Relaxed crystal structures

Sb3TeBr7 (P3m1), relaxed in vdW-DF3-opt2:
{"group": "P3m1", "cell": {"a": 8.122, "c": 6.39}, "sites": [["Sb", "3d", 0.1644, 0.8356, 0], ["Te", "1a", 0, 0, 0.2882], ["Br", "1b", "1/3", "2/3", 0.706], ["Br", "3d", 0.5005, 0.4995, 0.2486], ["Br", "3d", 0.832, 0.168, 0.7451]]}

Ta3TeBr7 (P3m1), relaxed in vdW-DF3-opt2:
{"group": "P3m1", "cell": {"a": 7.137, "c": 6.706}, "sites": [["Ta", "3d", 0.1358, 0.8642, 0], ["Te", "1a", 0, 0, 0.3174], ["Br", "1b", "1/3", "2/3", 0.7865], ["Br", "3d", 0.5011, 0.4989, 0.2092], ["Br", "3d", 0.8304, 0.1696, 0.7472]]}

CaSb2Br2 (R-3m), relaxed in vdW-DF3-opt2:
{"group": "R-3m", "cell": {"a": 4.156, "c": 33.878}, "sites": [["Ca", "3a", 0, 0, 0], ["Sb", "6c", 0, 0, 0.1905], ["Br", "6c", 0, 0, 0.3804]]}

Ca3Sb2Br6 (R-3m), relaxed in vdW-DF3-opt2:
{"group": "R-3m", "cell": {"a": 4.177, "c": 71.154}, "sites": [["Ca", "3a", 0, 0, 0], ["Ca", "6c", 0, 0, 0.0878], ["Sb", "6c", 0, 0, 0.178], ["Br", "6c", 0, 0, 0.2678], ["Br", "6c", 0, 0, 0.3555], ["Br", "6c", 0, 0, 0.4434]]}

Mg2SbBr4 (R-3m), relaxed in vdW-DF3-opt2:
{"group": "R-3m", "cell": {"a": 3.894, "c": 89.975}, "sites": [["Mg", "6c", 0, 0, 0.0341], ["Mg", "6c", 0, 0, 0.1024], ["Sb", "6c", 0, 0, 0.1762], ["Br", "6c", 0, 0, 0.2475], ["Br", "6c", 0, 0, 0.3157], ["Br", "6c", 0, 0, 0.384], ["Br", "6c", 0, 0, 0.4523]]}

Cd3Sb2Br6 (R-3m), relaxed in vdW-DF3-opt2:
{"group": "R-3m", "cell": {"a": 4.034, "c": 70.348}, "sites": [["Cd", "3a", 0, 0, 0], ["Cd", "6c", 0, 0, 0.0875], ["Sb", "6c", 0, 0, 0.1784], ["Br", "6c", 0, 0, 0.2679], ["Br", "6c", 0, 0, 0.3554], ["Br", "6c", 0, 0, 0.4431]]}

CaSb2Br2 (P-3m1), relaxed in vdW-DF3-opt2:
{"group": "P-3m1", "cell": {"a": 4.144, "c": 11.398}, "sites": [["Ca", "1a", 0, 0, 0], ["Br", "2d", "1/3", "2/3", 0.1404], ["Sb", "2d", "1/3", "2/3", 0.5711]]}

LuSbBr3 (P-3), relaxed in vdW-DF3-opt2:
{"group": "P-3", "cell": {"a": 6.951, "c": 23.993}, "sites": [["Lu", "2d", "1/3", "2/3", -0.0003], ["Lu", "2c", 0, 0, 0.2609], ["Lu", "2d", "1/3", "2/3", 0.7394], ["Br", "6g", 0.3499, -0.0009, 0.0653], ["Br", "6g", 0.983, 0.6673, 0.1954], ["Br", "6g", 0.6828, 0.6663, 0.3261], ["Sb", "6g", 0.6659, -0.0013, 0.4652]]}
